Relaxed surfaces of Y2Ru2O7 (Fd-3m)

Miller indices refer to the conventional cell with roughly a = 10.3 Å. A slab's termination, or an adsorbate's site, needn't be the most stable one. Unless it was free, the lattice is the bulk crystal's, which may come from another functional.

A (110) slab with O2H added as an adsorbate (1 H, 58 O, 16 Ru and 16 Y atoms, net moment 1 μB), relaxed in r2SCAN with the first 28 atoms held:
91
Lattice="7.177 0 0 0 10.145 0 0 0 30.2172" pbc="T T F"
O 1.969 8.902 6.543
O 5.18 8.902 6.528
Ru 3.591 9.951 6.808
Y 0.012 0.071 6.883
O 5.093 1.241 7.031
O 2.106 1.265 7.025
O 3.583 6.406 8.433
Ru 1.864 2.395 8.527
Ru 5.322 2.392 8.532
O 3.597 3.221 8.475
O 7.17 6.094 8.472
Y 1.795 7.59 8.529
Y 5.368 7.586 8.534
O 7.164 8.926 8.537
O 0.005 1.556 8.567
O 3.586 9.274 8.577
O 1.514 3.814 9.882
O 5.65 3.828 9.891
O 2.064 1.278 10.08
O 5.116 1.262 10.064
Y 3.573 5.015 10.064
Ru 7.159 5.146 10.156
Ru 3.595 0.016 10.334
Y 0.013 10.101 10.373
O 1.543 6.339 10.569
O 5.613 6.327 10.579
O 2.07 8.892 10.574
O 5.097 8.89 10.591
O 3.581 3.847 12.003
O 7.176 4.259 11.997
O 3.586 0.872 12.099
O 7.174 1.31 12.1
Y 1.76 2.634 12.071
Y 5.404 2.63 12.082
O 3.586 6.787 12.105
Ru 1.8 7.608 12.092
Ru 5.375 7.612 12.081
O 0 8.463 12.095
O 1.501 6.369 13.594
O 5.652 6.37 13.61
O 2.07 8.908 13.603
O 5.118 8.907 13.617
Ru 0.004 5.097 13.835
Y 3.597 5.124 13.806
Ru 3.579 0.028 13.882
Y 7.156 0.061 13.923
O 2.076 1.298 14.125
O 5.106 1.301 14.111
O 1.511 3.831 14.111
O 5.643 3.834 14.097
O 7.172 1.714 15.618
Ru 1.786 2.536 15.629
Ru 5.384 2.541 15.642
O 3.583 3.396 15.63
O 7.169 5.939 15.629
O 3.585 6.38 15.624
Y 1.828 7.717 15.642
Y 5.354 7.697 15.636
O 7.171 8.917 15.713
O 3.602 9.331 15.722
O 2.038 1.266 17.134
O 5.15 1.258 17.136
O 5.65 3.832 17.121
O 1.517 3.824 17.15
Y 3.579 5.043 17.372
Ru 7.166 5.093 17.385
Ru 3.602 0.076 17.571
O 1.536 6.353 17.618
Y 7.171 10.099 17.645
O 5.637 6.341 17.659
O 2.061 8.889 17.787
O 5.11 8.904 17.872
O 3.587 1.036 19.229
Y 1.779 2.54 19.153
Y 5.409 2.558 19.188
O 3.602 3.886 19.238
O 7.114 4.261 19.157
O 3.58 6.648 19.179
Ru 1.725 7.49 19.15
Ru 5.445 7.454 19.209
O 0.002 8.291 19.234
O 7.174 1.351 19.265
O 1.447 6.25 20.558
O 5.659 6.315 20.723
Y 3.51 5.178 20.906
Ru 0.036 4.885 21.015
O 1.566 3.735 21.123
O 5.66 3.81 21.251
O 0.343 5.378 22.883
O 1.754 5.583 23.144
H 1.826 5.097 23.976

A (110) slab with O2H added as an adsorbate (1 H, 58 O, 16 Ru and 16 Y atoms, net moment 1 μB), relaxed in r2SCAN with the first 28 atoms held:
91
Lattice="7.177 0 0 0 10.145 0 0 0 30.2172" pbc="T T F"
O 1.969 8.902 6.543
O 5.18 8.902 6.528
Ru 3.591 9.951 6.808
Y 0.012 0.071 6.883
O 5.093 1.241 7.031
O 2.106 1.265 7.025
O 3.583 6.406 8.433
Ru 1.864 2.395 8.527
Ru 5.322 2.392 8.532
O 3.597 3.221 8.475
O 7.17 6.094 8.472
Y 1.795 7.59 8.529
Y 5.368 7.586 8.534
O 7.164 8.926 8.537
O 0.005 1.556 8.567
O 3.586 9.274 8.577
O 1.514 3.814 9.882
O 5.65 3.828 9.891
O 2.064 1.278 10.08
O 5.116 1.262 10.064
Y 3.573 5.015 10.064
Ru 7.159 5.146 10.156
Ru 3.595 0.016 10.334
Y 0.013 10.101 10.373
O 1.543 6.339 10.569
O 5.613 6.327 10.579
O 2.07 8.892 10.574
O 5.097 8.89 10.591
O 3.581 3.847 12.003
O 7.176 4.259 11.997
O 3.586 0.872 12.099
O 7.174 1.31 12.1
Y 1.76 2.633 12.071
Y 5.404 2.63 12.082
O 3.586 6.787 12.105
Ru 1.8 7.608 12.092
Ru 5.375 7.612 12.081
O 0 8.463 12.095
O 1.501 6.368 13.594
O 5.652 6.37 13.609
O 2.07 8.908 13.603
O 5.118 8.907 13.617
Ru 0.004 5.097 13.835
Y 3.597 5.125 13.806
Ru 3.579 0.028 13.882
Y 7.156 0.061 13.923
O 2.076 1.298 14.125
O 5.106 1.302 14.112
O 1.512 3.831 14.111
O 5.643 3.834 14.098
O 7.172 1.714 15.618
Ru 1.786 2.536 15.629
Ru 5.384 2.542 15.643
O 3.582 3.396 15.63
O 7.169 5.939 15.629
O 3.585 6.38 15.623
Y 1.828 7.718 15.642
Y 5.354 7.697 15.636
O 7.171 8.918 15.714
O 3.602 9.331 15.722
O 2.038 1.267 17.136
O 5.15 1.258 17.136
O 5.65 3.833 17.122
O 1.516 3.824 17.151
Y 3.578 5.044 17.371
Ru 7.166 5.093 17.384
Ru 3.602 0.076 17.571
O 1.537 6.353 17.616
Y 7.171 10.099 17.646
O 5.637 6.343 17.658
O 2.061 8.889 17.787
O 5.11 8.904 17.872
Ru 1.726 7.488 19.15
O 3.586 1.037 19.23
Y 1.779 2.54 19.152
Y 5.408 2.559 19.188
O 3.6 3.884 19.236
O 7.115 4.27 19.158
O 3.581 6.645 19.179
Ru 5.445 7.454 19.209
O 0.002 8.291 19.236
O 7.174 1.353 19.266
O 1.448 6.249 20.555
O 5.659 6.318 20.725
Y 3.521 5.171 20.906
Ru 0.038 4.882 21.016
O 1.568 3.743 21.13
O 5.653 3.811 21.241
O 0.316 5.415 22.876
O 1.728 5.557 23.156
H 1.681 6.223 23.854

A (110) slab with OH added as an adsorbate (1 H, 57 O, 16 Ru and 16 Y atoms, net moment 1 μB), relaxed in r2SCAN with the first 28 atoms held:
90
Lattice="7.177 0 0 0 10.145 0 0 0 30.2172" pbc="T T F"
O 1.969 8.902 6.543
O 5.18 8.902 6.528
Ru 3.591 9.951 6.808
Y 0.012 0.071 6.883
O 5.093 1.241 7.031
O 2.106 1.265 7.025
O 3.583 6.406 8.433
Ru 1.864 2.395 8.527
Ru 5.322 2.392 8.532
O 3.597 3.221 8.475
O 7.17 6.094 8.472
Y 1.795 7.59 8.529
Y 5.368 7.586 8.534
O 7.164 8.926 8.537
O 0.005 1.556 8.567
O 3.586 9.274 8.577
O 1.514 3.814 9.882
O 5.65 3.828 9.891
O 2.064 1.278 10.08
O 5.116 1.262 10.064
Y 3.573 5.015 10.064
Ru 7.159 5.146 10.156
Ru 3.595 0.016 10.334
Y 0.013 10.101 10.373
O 1.543 6.339 10.569
O 5.613 6.327 10.579
O 2.07 8.892 10.574
O 5.097 8.89 10.591
O 3.582 3.845 12.003
O 0 4.254 11.996
O 3.588 0.871 12.1
O 7.174 1.308 12.102
Y 1.758 2.634 12.071
Y 5.405 2.627 12.082
O 3.586 6.786 12.098
Ru 1.801 7.609 12.094
Ru 5.374 7.612 12.08
O 0 8.466 12.099
O 1.507 6.361 13.591
O 5.648 6.368 13.603
O 2.072 8.9 13.609
O 5.116 8.906 13.618
Ru 0.005 5.097 13.835
Y 3.599 5.128 13.797
Ru 3.575 0.025 13.882
Y 7.165 0.054 13.921
O 2.075 1.298 14.126
O 5.107 1.299 14.12
O 1.509 3.827 14.115
O 5.646 3.832 14.097
O 7.174 1.708 15.635
Ru 1.785 2.535 15.633
Ru 5.384 2.548 15.641
O 3.582 3.402 15.623
O 7.166 5.951 15.618
O 3.579 6.379 15.623
Y 5.351 7.695 15.631
Y 1.794 7.667 15.672
O 7.174 8.916 15.713
O 3.587 9.329 15.717
O 5.133 1.267 17.141
O 1.517 3.818 17.148
O 5.665 3.824 17.127
O 2.052 1.264 17.15
Y 3.524 5.042 17.356
Ru 7.168 5.095 17.39
Ru 3.612 0.063 17.537
Y 0.014 10.096 17.637
O 5.644 6.338 17.658
O 1.484 6.362 17.697
O 2.091 8.879 17.799
O 5.124 8.901 17.818
O 0.002 4.17 19.134
Y 1.784 2.52 19.216
Y 5.396 2.512 19.181
O 3.61 3.861 19.188
O 3.581 6.672 19.165
Ru 5.448 7.462 19.186
O 0.014 8.286 19.24
O 3.584 0.979 19.267
O 7.173 1.328 19.27
Ru 1.801 7.602 19.287
H 2.899 9.618 20.171
O 1.412 6.258 20.587
O 2.545 8.795 20.577
O 5.665 6.279 20.652
Y 3.532 5.136 20.85
Ru 7.166 4.876 20.893
O 1.642 3.796 21.161
O 5.614 3.824 21.208

A (110) slab (56 O, 16 Ru and 16 Y atoms), relaxed in r2SCAN with the first 28 atoms held:
88
Lattice="7.177 0 0 0 10.145 0 0 0 30.2172" pbc="T T F"
O 1.969 8.902 6.543
O 5.18 8.902 6.528
Ru 3.591 9.951 6.808
Y 0.012 0.071 6.883
O 5.093 1.241 7.031
O 2.106 1.265 7.025
O 3.583 6.406 8.433
Ru 1.864 2.395 8.527
Ru 5.322 2.392 8.532
O 3.597 3.221 8.475
O 7.17 6.094 8.472
Y 1.795 7.59 8.529
Y 5.368 7.586 8.534
O 7.164 8.926 8.537
O 0.005 1.556 8.567
O 3.586 9.274 8.577
O 1.514 3.814 9.882
O 5.65 3.828 9.891
O 2.064 1.278 10.08
O 5.116 1.262 10.064
Y 3.573 5.015 10.064
Ru 7.159 5.146 10.156
Ru 3.595 0.016 10.334
Y 0.013 10.101 10.373
O 1.543 6.339 10.569
O 5.613 6.327 10.579
O 2.07 8.892 10.574
O 5.097 8.89 10.591
O 3.582 3.846 12.002
O 0 4.256 11.997
O 3.587 0.871 12.1
O 7.174 1.309 12.101
Y 1.759 2.634 12.072
Y 5.406 2.63 12.082
O 3.586 6.786 12.1
Ru 1.8 7.608 12.093
Ru 5.375 7.612 12.081
O 0 8.465 12.098
O 1.507 6.364 13.591
O 5.651 6.37 13.606
O 2.07 8.905 13.605
O 5.115 8.906 13.62
Ru 0.007 5.097 13.837
Y 3.599 5.129 13.797
Ru 3.577 0.027 13.882
Y 7.158 0.058 13.923
O 2.075 1.296 14.126
O 5.106 1.299 14.114
O 1.513 3.828 14.114
O 5.645 3.833 14.1
O 7.172 1.712 15.624
Ru 1.783 2.534 15.632
Ru 5.384 2.539 15.641
O 3.583 3.392 15.625
O 7.173 5.942 15.622
O 3.583 6.381 15.618
Y 5.353 7.7 15.637
Y 1.822 7.709 15.65
O 7.174 8.917 15.714
O 3.586 9.332 15.722
O 5.145 1.25 17.135
O 1.515 3.822 17.147
O 5.661 3.82 17.131
O 2.036 1.266 17.154
Y 3.568 5.032 17.348
Ru 7.163 5.089 17.388
Ru 3.598 0.068 17.567
O 1.518 6.352 17.64
O 5.643 6.337 17.657
Y 0.01 10.085 17.652
O 2.062 8.875 17.811
O 5.109 8.899 17.838
O 0.003 4.198 19.144
O 3.593 1.013 19.245
Y 1.784 2.52 19.193
Y 5.392 2.51 19.177
O 3.599 3.851 19.182
O 3.574 6.633 19.161
Ru 1.717 7.471 19.194
Ru 5.434 7.467 19.194
O 7.166 8.292 19.247
O 7.175 1.331 19.284
O 1.465 6.315 20.678
O 5.66 6.305 20.687
Y 3.564 5.136 20.837
Ru 7.167 4.871 20.915
O 1.618 3.816 21.177
O 5.588 3.822 21.195

A (110) slab with O added as an adsorbate (57 O, 16 Ru and 16 Y atoms), relaxed in r2SCAN with the first 28 atoms held:
89
Lattice="7.177 0 0 0 10.145 0 0 0 30.2172" pbc="T T F"
O 1.969 8.902 6.543
O 5.18 8.902 6.528
Ru 3.591 9.951 6.808
Y 0.012 0.071 6.883
O 5.093 1.241 7.031
O 2.106 1.265 7.025
O 3.583 6.406 8.433
Ru 1.864 2.395 8.527
Ru 5.322 2.392 8.532
O 3.597 3.221 8.475
O 7.17 6.094 8.472
Y 1.795 7.59 8.529
Y 5.368 7.586 8.534
O 7.164 8.926 8.537
O 0.005 1.556 8.567
O 3.586 9.274 8.577
O 1.514 3.814 9.882
O 5.65 3.828 9.891
O 2.064 1.278 10.08
O 5.116 1.262 10.064
Y 3.573 5.015 10.064
Ru 7.159 5.146 10.156
Ru 3.595 0.016 10.334
Y 0.013 10.101 10.373
O 1.543 6.339 10.569
O 5.613 6.327 10.579
O 2.07 8.892 10.574
O 5.097 8.89 10.591
O 3.582 3.846 12.004
O 0 4.257 11.993
O 3.588 0.869 12.099
O 7.175 1.308 12.102
Y 1.762 2.631 12.074
Y 5.407 2.63 12.074
O 3.586 6.787 12.102
Ru 1.802 7.609 12.088
Ru 5.375 7.613 12.088
O 0 8.466 12.099
O 1.505 6.371 13.594
O 5.651 6.365 13.607
O 2.069 8.905 13.601
O 5.113 8.899 13.631
Ru 0.002 5.1 13.832
Y 3.605 5.129 13.801
Ru 3.579 0.023 13.883
Y 7.151 0.049 13.919
O 2.078 1.301 14.129
O 5.107 1.296 14.109
O 1.509 3.833 14.108
O 5.645 3.835 14.093
O 7.169 1.715 15.619
Ru 1.782 2.549 15.63
Ru 5.382 2.541 15.628
O 3.587 3.399 15.624
O 0.006 5.946 15.615
O 3.587 6.376 15.627
Y 1.821 7.687 15.617
Y 5.362 7.684 15.717
O 0.011 8.912 15.717
O 3.574 9.329 15.72
O 2.031 1.271 17.135
O 5.143 1.256 17.126
O 1.516 3.839 17.144
O 5.664 3.798 17.135
Y 3.637 5.043 17.372
Ru 7.136 5.103 17.38
Ru 3.602 0.084 17.544
O 1.507 6.348 17.642
Y 0.003 10.103 17.627
O 5.649 6.336 17.708
O 5.095 8.925 17.811
O 2.097 8.892 17.856
O 7.167 4.177 19.122
O 3.563 6.641 19.146
O 3.574 1.049 19.213
Y 1.792 2.526 19.177
Y 5.378 2.467 19.203
O 3.617 3.871 19.231
Ru 1.723 7.477 19.159
O 7.131 8.236 19.165
O 0.01 1.327 19.269
Ru 5.352 7.637 19.372
O 1.441 6.302 20.642
O 4.586 8.599 20.565
O 5.674 6.172 20.724
Ru 7.13 4.868 20.86
Y 3.528 5.189 20.856
O 5.69 3.713 21.232
O 1.574 3.823 21.172

A (110) slab with O added as an adsorbate (57 O, 16 Ru and 16 Y atoms, net moment 2 μB), relaxed in r2SCAN with the first 28 atoms held:
89
Lattice="7.177 0 0 0 10.145 0 0 0 30.2172" pbc="T T F"
O 1.969 8.902 6.543
O 5.18 8.902 6.528
Ru 3.591 9.951 6.808
Y 0.012 0.071 6.883
O 5.093 1.241 7.031
O 2.106 1.265 7.025
O 3.583 6.406 8.433
Ru 1.864 2.395 8.527
Ru 5.322 2.392 8.532
O 3.597 3.221 8.475
O 7.17 6.094 8.472
Y 1.795 7.59 8.529
Y 5.368 7.586 8.534
O 7.164 8.926 8.537
O 0.005 1.556 8.567
O 3.586 9.274 8.577
O 1.514 3.814 9.882
O 5.65 3.828 9.891
O 2.064 1.278 10.08
O 5.116 1.262 10.064
Y 3.573 5.015 10.064
Ru 7.159 5.146 10.156
Ru 3.595 0.016 10.334
Y 0.013 10.101 10.373
O 1.543 6.339 10.569
O 5.613 6.327 10.579
O 2.07 8.892 10.574
O 5.097 8.89 10.591
O 3.582 3.847 12.003
O -0.001 4.257 11.993
O 3.587 0.87 12.1
O 7.175 1.309 12.101
Y 1.762 2.631 12.074
Y 5.407 2.631 12.076
O 3.586 6.787 12.103
Ru 1.801 7.609 12.089
Ru 5.374 7.613 12.087
O 0 8.466 12.098
O 1.503 6.37 13.592
O 5.653 6.367 13.61
O 2.07 8.905 13.602
O 5.113 8.901 13.627
Ru 0.003 5.099 13.833
Y 3.603 5.13 13.801
Ru 3.578 0.023 13.884
Y 7.149 0.048 13.915
O 2.079 1.301 14.131
O 5.105 1.299 14.11
O 1.512 3.833 14.107
O 5.643 3.836 14.095
O 7.169 1.715 15.615
Ru 1.782 2.55 15.629
Ru 5.381 2.541 15.632
O 3.588 3.402 15.632
O 0.011 5.94 15.619
O 3.586 6.377 15.625
Y 1.823 7.694 15.627
Y 5.364 7.683 15.714
O 0.006 8.912 15.708
O 3.581 9.326 15.721
O 2.025 1.274 17.137
O 5.141 1.254 17.126
O 1.516 3.841 17.146
O 5.671 3.796 17.142
Y 3.645 5.053 17.372
Ru 7.135 5.1 17.382
Ru 3.597 0.075 17.547
O 1.524 6.336 17.646
Y 0.008 10.107 17.613
O 5.655 6.352 17.698
O 2.07 8.883 17.823
O 5.102 8.926 17.82
O 7.172 4.178 19.129
O 7.131 8.232 19.149
O 3.575 1.044 19.217
Y 1.794 2.518 19.163
Y 5.378 2.458 19.207
O 3.616 3.868 19.222
O 3.579 6.66 19.171
Ru 1.722 7.471 19.158
O 0.011 1.323 19.268
Ru 5.349 7.666 19.382
O 1.446 6.268 20.626
O 4.664 8.64 20.597
O 5.708 6.147 20.655
Ru 7.146 4.847 20.875
Y 3.555 5.164 20.853
O 5.679 3.708 21.239
O 1.581 3.801 21.187

A (110) slab with O2H added as an adsorbate (1 H, 58 O, 16 Ru and 16 Y atoms, net moment 3 μB), relaxed in r2SCAN with the first 28 atoms held:
91
Lattice="7.177 0 0 0 10.145 0 0 0 30.2172" pbc="T T F"
O 1.969 8.902 6.543
O 5.18 8.902 6.528
Ru 3.591 9.951 6.808
Y 0.012 0.071 6.883
O 5.093 1.241 7.031
O 2.106 1.265 7.025
O 3.583 6.406 8.433
Ru 1.864 2.395 8.527
Ru 5.322 2.392 8.532
O 3.597 3.221 8.475
O 7.17 6.094 8.472
Y 1.795 7.59 8.529
Y 5.368 7.586 8.534
O 7.164 8.926 8.537
O 0.005 1.556 8.567
O 3.586 9.274 8.577
O 1.514 3.814 9.882
O 5.65 3.828 9.891
O 2.064 1.278 10.08
O 5.116 1.262 10.064
Y 3.573 5.015 10.064
Ru 7.159 5.146 10.156
Ru 3.595 0.016 10.334
Y 0.013 10.101 10.373
O 1.543 6.339 10.569
O 5.613 6.327 10.579
O 2.07 8.892 10.574
O 5.097 8.89 10.591
O 3.581 3.847 12.004
O 7.174 4.258 11.994
O 3.588 0.87 12.1
O 7.172 1.308 12.101
Y 1.758 2.635 12.069
Y 5.403 2.627 12.081
O 3.587 6.786 12.101
Ru 1.803 7.608 12.089
Ru 5.373 7.613 12.086
O 7.176 8.466 12.1
O 1.51 6.367 13.59
O 5.649 6.367 13.614
O 2.069 8.901 13.605
O 5.112 8.902 13.626
Ru 0.002 5.101 13.833
Y 3.603 5.122 13.807
Ru 3.574 0.025 13.884
Y 7.153 0.049 13.914
O 2.07 1.302 14.121
O 5.103 1.293 14.124
O 1.508 3.835 14.102
O 5.653 3.823 14.091
O 7.167 1.694 15.64
Ru 5.384 2.548 15.646
Ru 1.785 2.551 15.619
O 3.582 3.413 15.612
O 0.031 5.962 15.614
O 3.586 6.375 15.636
Y 1.811 7.667 15.626
Y 5.36 7.688 15.686
O 0.011 8.91 15.714
O 3.574 9.333 15.72
O 5.687 3.857 17.049
O 2.017 1.269 17.106
O 1.539 3.848 17.135
O 5.12 1.289 17.183
Y 3.684 5.028 17.373
Ru 7.161 5.105 17.376
Ru 3.568 0.077 17.546
Y 7.174 0.021 17.57
O 1.509 6.34 17.695
O 5.673 6.38 17.682
O 5.09 8.929 17.815
O 2.09 8.905 17.87
Y 1.773 2.583 19.133
O 7.111 4.166 19.112
O 3.464 1.017 19.216
O 3.681 3.842 19.219
O 3.549 6.708 19.183
Ru 1.69 7.515 19.185
O 0.048 1.326 19.267
Ru 5.367 7.599 19.283
O 7.132 8.345 19.295
Y 5.321 2.286 19.451
H 6.427 9.769 20.506
O 5.656 6.198 20.618
O 4.768 8.834 20.647
O 1.419 6.333 20.675
O 5.522 10.058 20.745
Ru 7.136 4.883 20.844
Y 3.526 5.176 20.837
O 1.612 3.837 21.108
O 5.664 3.76 21.277

A (110) slab with O2H added as an adsorbate (1 H, 58 O, 16 Ru and 16 Y atoms, net moment 1 μB), relaxed in r2SCAN with the first 28 atoms held:
91
Lattice="7.177 0 0 0 10.145 0 0 0 30.2172" pbc="T T F"
O 1.969 8.902 6.543
O 5.18 8.902 6.528
Ru 3.591 9.951 6.808
Y 0.012 0.071 6.883
O 5.093 1.241 7.031
O 2.106 1.265 7.025
O 3.583 6.406 8.433
Ru 1.864 2.395 8.527
Ru 5.322 2.392 8.532
O 3.597 3.221 8.475
O 7.17 6.094 8.472
Y 1.795 7.59 8.529
Y 5.368 7.586 8.534
O 7.164 8.926 8.537
O 0.005 1.556 8.567
O 3.586 9.274 8.577
O 1.514 3.814 9.882
O 5.65 3.828 9.891
O 2.064 1.278 10.08
O 5.116 1.262 10.064
Y 3.573 5.015 10.064
Ru 7.159 5.146 10.156
Ru 3.595 0.016 10.334
Y 0.013 10.101 10.373
O 1.543 6.339 10.569
O 5.613 6.327 10.579
O 2.07 8.892 10.574
O 5.097 8.89 10.591
O 3.581 3.848 12.006
O 7.173 4.26 11.994
O 3.587 0.872 12.1
O 7.172 1.31 12.099
Y 1.758 2.635 12.066
Y 5.402 2.629 12.084
O 3.588 6.785 12.103
Ru 1.802 7.607 12.091
Ru 5.372 7.612 12.085
O 7.176 8.466 12.098
O 1.505 6.362 13.585
O 5.649 6.364 13.615
O 2.072 8.903 13.604
O 5.112 8.9 13.619
Ru 0.002 5.1 13.835
Y 3.597 5.125 13.809
Ru 3.578 0.024 13.884
Y 7.148 0.042 13.907
O 2.075 1.304 14.127
O 5.103 1.292 14.125
O 1.506 3.832 14.101
O 5.652 3.823 14.096
O 7.167 1.695 15.639
Ru 1.783 2.55 15.619
O 3.58 3.411 15.624
O 0.029 5.95 15.621
O 3.589 6.369 15.639
Ru 5.382 2.543 15.653
Y 1.827 7.694 15.66
Y 5.369 7.671 15.682
O 7.173 8.908 15.695
O 3.604 9.334 15.717
O 2.02 1.267 17.111
O 1.536 3.852 17.145
O 5.684 3.857 17.052
O 5.122 1.284 17.188
Y 3.68 5.028 17.378
Ru 7.156 5.099 17.38
Ru 3.572 0.068 17.543
Y 0.014 0.012 17.557
O 1.536 6.343 17.675
O 5.671 6.363 17.7
O 2.042 8.87 17.755
O 5.102 8.906 17.827
Y 1.771 2.557 19.119
O 7.1 4.162 19.117
O 3.446 1.001 19.226
O 3.662 3.834 19.234
O 3.561 6.732 19.244
Ru 1.688 7.507 19.186
O 0.042 1.325 19.258
Ru 5.382 7.624 19.303
O 0.023 8.383 19.341
Y 5.302 2.24 19.487
H 6.444 9.801 20.535
O 1.418 6.195 20.611
O 4.757 8.873 20.609
O 5.709 6.211 20.667
O 5.546 10.081 20.804
Ru 7.159 4.845 20.851
Y 3.628 5.156 20.851
O 1.524 3.753 21.177
O 5.616 3.738 21.269

A (110) slab with O2H added as an adsorbate (1 H, 58 O, 16 Ru and 16 Y atoms, net moment 1 μB), relaxed in r2SCAN with the first 28 atoms held:
91
Lattice="7.177 0 0 0 10.145 0 0 0 30.2172" pbc="T T F"
O 1.969 8.902 6.543
O 5.18 8.902 6.528
Ru 3.591 9.951 6.808
Y 0.012 0.071 6.883
O 5.093 1.241 7.031
O 2.106 1.265 7.025
O 3.583 6.406 8.433
Ru 1.864 2.395 8.527
Ru 5.322 2.392 8.532
O 3.597 3.221 8.475
O 7.17 6.094 8.472
Y 1.795 7.59 8.529
Y 5.368 7.586 8.534
O 7.164 8.926 8.537
O 0.005 1.556 8.567
O 3.586 9.274 8.577
O 1.514 3.814 9.882
O 5.65 3.828 9.891
O 2.064 1.278 10.08
O 5.116 1.262 10.064
Y 3.573 5.015 10.064
Ru 7.159 5.146 10.156
Ru 3.595 0.016 10.334
Y 0.013 10.101 10.373
O 1.543 6.339 10.569
O 5.613 6.327 10.579
O 2.07 8.892 10.574
O 5.097 8.89 10.591
O 3.582 3.844 12.001
O 0.001 4.253 11.993
O 3.589 0.867 12.101
O 7.175 1.306 12.103
Y 1.759 2.633 12.071
Y 5.405 2.626 12.082
O 3.586 6.787 12.096
Ru 1.801 7.61 12.095
Ru 5.374 7.613 12.08
O 0 8.466 12.101
O 1.507 6.363 13.591
O 5.646 6.369 13.6
O 2.074 8.899 13.611
O 5.116 8.905 13.623
Ru 0.004 5.098 13.831
Y 3.599 5.129 13.795
Ru 3.576 0.023 13.886
Y 7.164 0.055 13.927
O 2.078 1.297 14.123
O 5.107 1.298 14.116
O 1.51 3.828 14.11
O 5.644 3.834 14.093
O 7.175 1.717 15.623
Ru 1.783 2.535 15.628
Ru 5.382 2.547 15.636
O 3.581 3.398 15.62
O 7.157 5.955 15.608
O 3.583 6.382 15.618
Y 5.358 7.692 15.633
Y 1.801 7.672 15.675
O 0.001 8.919 15.723
O 3.585 9.324 15.729
O 2.053 1.257 17.145
O 5.138 1.252 17.116
O 1.515 3.822 17.138
O 5.659 3.83 17.119
Y 3.529 5.045 17.352
Ru 7.166 5.099 17.381
Ru 3.614 0.064 17.542
O 5.65 6.346 17.661
O 1.479 6.367 17.669
Y 0.023 10.078 17.663
O 2.105 8.876 17.837
O 5.124 8.905 17.849
O 7.175 4.175 19.124
O 7.162 1.347 19.245
Y 1.767 2.54 19.193
Y 5.395 2.53 19.165
O 3.597 3.869 19.181
O 3.58 6.647 19.162
Ru 5.439 7.456 19.203
O 3.62 1.04 19.256
Ru 1.796 7.558 19.296
O 0.022 8.264 19.269
H 2.905 0.225 20.396
O 1.413 6.191 20.585
O 5.656 6.257 20.647
O 2.758 8.534 20.66
Ru 7.158 4.845 20.894
Y 3.523 5.11 20.861
O 2.267 9.823 20.956
O 1.626 3.752 21.16
O 5.599 3.799 21.205

A (110) slab (56 O, 16 Ru and 16 Y atoms, net moment 2 μB), relaxed in r2SCAN with the first 28 atoms held:
88
Lattice="7.177 0 0 0 10.145 0 0 0 30.2172" pbc="T T F"
O 1.969 8.902 6.543
O 5.18 8.902 6.528
Ru 3.591 9.951 6.808
Y 0.012 0.071 6.883
O 5.093 1.241 7.031
O 2.106 1.265 7.025
O 3.583 6.406 8.433
Ru 1.864 2.395 8.527
Ru 5.322 2.392 8.532
O 3.597 3.221 8.475
O 7.17 6.094 8.472
Y 1.795 7.59 8.529
Y 5.368 7.586 8.534
O 7.164 8.926 8.537
O 0.005 1.556 8.567
O 3.586 9.274 8.577
O 1.514 3.814 9.882
O 5.65 3.828 9.891
O 2.064 1.278 10.08
O 5.116 1.262 10.064
Y 3.573 5.015 10.064
Ru 7.159 5.146 10.156
Ru 3.595 0.016 10.334
Y 0.013 10.101 10.373
O 1.543 6.339 10.569
O 5.613 6.327 10.579
O 2.07 8.892 10.574
O 5.097 8.89 10.591
O 3.581 3.846 12.002
O 7.176 4.258 11.996
O 3.584 0.872 12.1
O 7.174 1.309 12.1
Y 1.76 2.631 12.071
Y 5.406 2.63 12.082
O 3.587 6.787 12.101
Ru 1.8 7.608 12.093
Ru 5.374 7.613 12.08
O -0.001 8.465 12.098
O 1.503 6.365 13.59
O 5.65 6.371 13.612
O 2.072 8.904 13.609
O 5.115 8.906 13.618
Ru 0.004 5.098 13.836
Y 3.594 5.124 13.8
Ru 3.577 0.029 13.884
Y 7.158 0.063 13.923
O 2.069 1.294 14.13
O 5.109 1.301 14.11
O 1.506 3.825 14.107
O 5.647 3.834 14.097
O 7.17 1.708 15.637
Ru 1.782 2.545 15.633
Ru 5.379 2.543 15.643
O 3.58 3.404 15.609
O 0.009 5.93 15.627
O 3.58 6.381 15.622
Y 5.356 7.689 15.622
Y 1.826 7.714 15.654
O 7.169 8.913 15.711
O 3.6 9.327 15.724
O 2.033 1.265 17.147
O 5.142 1.253 17.135
O 1.532 3.824 17.137
O 5.621 3.833 17.124
Y 3.57 5.028 17.346
Ru 7.168 5.121 17.402
Ru 3.594 0.068 17.569
Y 0.009 10.119 17.621
O 5.622 6.337 17.674
O 1.526 6.361 17.67
O 2.067 8.879 17.79
O 5.116 8.915 17.858
O 7.165 4.225 19.087
O 3.581 1.039 19.238
Y 1.775 2.531 19.151
Y 5.382 2.533 19.16
O 3.576 3.882 19.219
O 3.588 6.672 19.209
Ru 1.727 7.503 19.199
Ru 5.447 7.497 19.192
O 0.008 8.309 19.231
O 7.168 1.355 19.265
O 1.455 6.294 20.691
O 5.695 6.354 20.748
Ru 0.01 4.937 20.926
Y 3.622 5.17 20.858
O 1.521 3.805 21.217
O 5.602 3.836 21.181
